Relaxed crystal structures

KSc(CO3)2 (R-3m), relaxed in r2SCAN:
{"group": "R-3m", "cell": {"a": 5.118, "c": 16.857}, "sites": [["K", "3a", 0, 0, 0], ["Sc", "3b", 0, 0, 0.5], ["C", "6c", 0, 0, 0.2384], ["O", "18h", 0.1444, 0.8556, 0.2398]]}

KTa(BO3)2 (R-3m), relaxed in r2SCAN:
{"group": "R-3m", "cell": {"a": 5.126, "c": 16.562}, "sites": [["K", "3a", 0, 0, 0], ["Ta", "3b", 0, 0, 0.5], ["B", "6c", 0, 0, 0.2357], ["O", "18h", 0.1539, 0.8461, 0.2364]]}

KBC7 (R-3m), relaxed in r2SCAN:
{"group": "R-3m", "cell": {"a": 5.044, "c": 32.458}, "sites": [["K", "3a", 0, 0, 0], ["K", "3b", 0, 0, 0.5], ["B", "6c", 0, 0, 0.4134], ["C", "6c", 0, 0, 0.7493], ["C", "18h", 0.1628, 0.8372, 0.0821], ["C", "18h", 0.8349, 0.1651, 0.0827]]}

KBC7 (P-6m2), no spin, relaxed in r2SCAN:
{"group": "P-6m2", "cell": {"a": 5.046, "c": 5.346}, "sites": [["K", "1a", 0, 0, 0], ["B", "1d", "1/3", "2/3", 0.5], ["C", "1f", "2/3", "1/3", 0.5], ["C", "3k", 0.1628, 0.8372, 0.5], ["C", "3k", 0.8348, 0.1652, 0.5]]}

KNb(BO3)2 (R-3m), relaxed in r2SCAN:
{"group": "R-3m", "cell": {"a": 5.134, "c": 16.514}, "sites": [["K", "3a", 0, 0, 0], ["Nb", "3b", 0, 0, 0.5], ["B", "6c", 0, 0, 0.2358], ["O", "18h", 0.1537, 0.8463, 0.2365]]}

KAl(CO3)2 (R-3m), no spin, relaxed in r2SCAN:
{"group": "R-3m", "cell": {"a": 4.833, "c": 16.559}, "sites": [["K", "3a", 0, 0, 0], ["Al", "3b", 0, 0, 0.5], ["C", "6c", 0, 0, 0.2317], ["O", "18h", 0.1527, 0.8473, 0.2346]]}

K2Ti(BO3)2 (R-3m), relaxed in r2SCAN:
{"group": "R-3m", "cell": {"a": 5.136, "c": 17.062}, "sites": [["K", "6c", 0, 0, 0.2096], ["Ti", "3a", 0, 0, 0], ["B", "6c", 0, 0, 0.399], ["O", "18h", 0.1547, 0.8453, 0.5992]]}
